Relaxed structures: KTaO3/Ca0.5Pb0.5SnO3 on KTaO3(001)

Each layer is strained to the substrate's lattice, and an alloy is one ordered cell. In a superlattice, the layers' middles were held while the interfaces relaxed.

Bulk Ca0.5Pb0.5SnO3, strained in its (001) plane, started from a⁻a⁻c⁻ tilts (Ca0.5Pb0.5SnO3), relaxed in r2SCAN:
{"group": "P2/c", "cell": {"a": 5.643, "b": 5.643, "c": 8.061, "beta": 90.0}, "sites": [["Ca", "2e", 0, 0.4839, 0.75], ["O", "2e", 0, 0.1004, 0.25], ["O", "2f", 0.5, 0.4246, 0.25], ["O", "4g", 0.2425, 0.2571, 0.5531], ["O", "4g", 0.2426, 0.257, 0.9469], ["Pb", "2f", 0.5, 0.0197, 0.75], ["Sn", "2a", 0, 0, 0], ["Sn", "2b", 0.5, 0.5, 0]]}
